Relaxed crystal structures

Ba2SrWO6 (C2/m), relaxed in HSE06:
{"group": "C2/m", "cell": {"a": 10.419, "b": 6.029, "c": 6.122, "beta": 124.89}, "sites": [["Ba", "4i", 0.2474, 0, 0.7392], ["Sr", "2a", 0, 0, 0], ["W", "2d", 0, 0.5, 0.5], ["O", "4i", 0.2827, 0, 0.2082], ["O", "8j", 0.0417, 0.2755, 0.3253]]}

Sr9Cu2Zn4O14 (C2/m), relaxed in HSE06:
{"group": "C2/m", "cell": {"a": 22.188, "b": 3.607, "c": 11.324, "beta": 98.51}, "sites": [["Sr", "2a", 0, 0, 0], ["Sr", "4i", 0.0088, 0, 0.3054], ["Sr", "4i", 0.1872, 0, 0.3985], ["Sr", "4i", 0.1868, 0, 0.7247], ["Sr", "4i", 0.1938, 0, 0.0714], ["Cu", "4i", 0.3932, 0, 0.1233], ["Zn", "4i", 0.3899, 0, 0.7959], ["Zn", "4i", 0.3977, 0, 0.4615], ["O", "4i", 0.0819, 0, 0.595], ["O", "4i", 0.094, 0, 0.1415], ["O", "4i", 0.2974, 0, 0.7677], ["O", "4i", 0.3033, 0, 0.4302], ["O", "4i", 0.3095, 0, 0.098], ["O", "4i", 0.4125, 0, 0.6352], ["O", "4i", 0.4747, 0, 0.1489]]}

Sr2ScSbO6 (P21/c), relaxed in HSE06:
{"group": "P2_1/c", "cell": {"a": 5.686, "b": 5.683, "c": 9.831, "beta": 125.28}, "sites": [["Sr", "4e", 0.2542, 0.0181, 0.7503], ["Sc", "2a", 0, 0, 0], ["Sb", "2d", 0.5, 0, 0.5], ["O", "4e", 0.2001, 0.0084, 0.2571], ["O", "4e", 0.263, 0.7194, 0.0297], ["O", "4e", 0.3119, 0.2322, 0.03]]}

Sr2PdO3 (Immm), relaxed in HSE06:
{"group": "Immm", "cell": {"a": 3.541, "b": 3.984, "c": 12.772}, "sites": [["Sr", "4i", 0, 0, 0.3526], ["Pd", "2a", 0, 0, 0], ["O", "2d", 0.5, 0, 0.5], ["O", "4i", 0, 0, 0.1594]]}

Sr2ZnWO6 (P21/c), relaxed in HSE06:
{"group": "P2_1/c", "cell": {"a": 5.621, "b": 5.614, "c": 9.712, "beta": 125.31}, "sites": [["Sr", "4e", 0.2528, 0.0201, 0.7495], ["Zn", "2a", 0, 0, 0], ["W", "2d", 0.5, 0, 0.5], ["O", "4e", 0.2077, 0.0079, 0.2622], ["O", "4e", 0.2655, 0.713, 0.0278], ["O", "4e", 0.3176, 0.2361, 0.0288]]}

Sr2ZnTeO6 (P21/c), relaxed in HSE06:
{"group": "P2_1/c", "cell": {"a": 5.642, "b": 5.62, "c": 9.736, "beta": 125.34}, "sites": [["Sr", "4e", 0.2533, 0.019, 0.7498], ["Zn", "2a", 0, 0, 0], ["Te", "2d", 0.5, 0, 0.5], ["O", "4e", 0.2063, 0.0075, 0.2619], ["O", "4e", 0.2674, 0.7145, 0.0288], ["O", "4e", 0.3173, 0.2365, 0.0293]]}

Ba2SrTeO6 (C2/m), relaxed in HSE06:
{"group": "C2/m", "cell": {"a": 10.47, "b": 6.043, "c": 6.117, "beta": 125.11}, "sites": [["Ba", "4i", 0.2477, 0, 0.743], ["Sr", "2a", 0, 0, 0], ["Te", "2d", 0, 0.5, 0.5], ["O", "4i", 0.2799, 0, 0.2181], ["O", "8j", 0.0336, 0.2751, 0.3148]]}
